Relaxed structures: amorphous Al50Si50 oxynitride with 34% N

A learned potential made each cell by melting and quenching, and DFT then relaxed it at 0 K.

A cell of the glass, with its volume free (Al21N21O40Si20), relaxed in r2SCAN+rVV10:
102
Lattice="10.5633 0 0 0 10.5633 0 0 0 10.5633" pbc="T T T"
O 3.078 8.769 0.05
Al 2.083 2.656 0.123
Al 7.59 0.288 0.269
N 2.95 4.39 0.522
O 9.001 6.588 0.7
Al 7.591 5.256 0.829
N 6.093 3.92 0.973
Si 1.602 5.489 0.999
O 1.152 1.969 1.344
Si 2.864 9.544 1.41
O 3.767 0.327 1.505
Si 4.452 4.177 1.55
O 6.747 6.633 1.638
O 1.251 9.72 1.629
N 7.847 1.223 1.834
O 0.406 4.743 1.768
N 8.982 9.316 1.849
Al 8.224 7.644 1.886
O 2.168 6.586 2.042
O 8.466 4.207 2.127
O 4.12 2.758 2.29
Al 7.21 2.883 2.315
Si 0.01 9.312 2.569
Si 3.92 1.268 2.817
N 4.383 5.376 2.79
O 3.376 8.862 2.775
Si 8.563 0.123 2.875
Al 0.838 1.63 2.991
Si 9.932 4.313 2.964
Al 5.856 6.438 3.152
Si 2.979 6.065 3.342
O 0.342 7.915 3.335
N 10.227 0.178 3.564
O 10.379 2.914 3.586
O 8.179 7.436 3.634
O 5.177 0.702 3.692
N 2.527 1.17 3.801
N 5.676 8.069 3.988
Si 4.134 8.531 4.131
N 6.926 2.692 4.156
N 9.782 5.501 4.188
O 6.661 5.361 4.327
O 1.779 5.479 4.369
Si 0.407 6.658 4.392
N 7.707 10.391 4.393
O 3.244 7.203 4.492
Si 6.493 1.093 4.634
Al 7.255 8.587 4.606
Al 8.213 6.045 4.965
Si 2.734 0.372 5.237
Si 6.518 3.967 5.238
O 3.699 9.56 5.358
Al 9.854 0.279 5.489
O 5.106 3.624 5.938
N 0.844 7.358 5.872
N 1.188 10.515 5.935
O 7.832 7.535 6.006
Al 2.386 6.279 6.096
O 6.002 1.023 6.182
N 7.817 4.513 6.35
N 9.121 1.575 6.479
O 4.028 6.234 6.593
O 1.269 2.602 6.713
Si 0.925 8.845 6.701
N 3.317 0.988 6.813
Al 4.872 2.191 6.886
Si 8.622 3.093 7.076
N 9.911 9.414 7.176
Si 1.625 1.109 7.255
O 1.812 5.114 7.421
Al 8.503 8.306 7.408
Al 3.793 9.601 7.428
Si 0.875 3.8 7.697
O 9.868 4.048 7.714
N 2.209 8.721 7.803
O 7.347 9.692 7.809
Al 8.127 0.83 7.888
Si 4.736 6.703 7.942
N 5.093 8.347 7.916
Al 7.708 5.453 8.126
N 7.573 2.512 8.277
O 6.051 5.867 8.274
O 8.82 6.891 8.462
O 4.969 2.751 8.612
O 4.902 0.042 8.69
O 0.981 0.761 8.667
Si 6.05 9.35 8.826
Al 10.352 10.085 8.987
O 3.566 6.479 9.107
O 1.492 3.516 9.191
Al 2.466 5.121 9.252
O 8.863 0.311 9.524
Al 2.087 7.893 9.483
Si 4.733 1.422 9.582
Al 6.642 3.222 9.674
O 7.792 4.67 9.73
O 0.222 8.561 9.736
Al 10.004 6.969 9.882
O 3.251 1.577 10.033
N 1.152 6.214 10.071
O 6.671 9.377 10.308
O 6.175 1.459 10.352
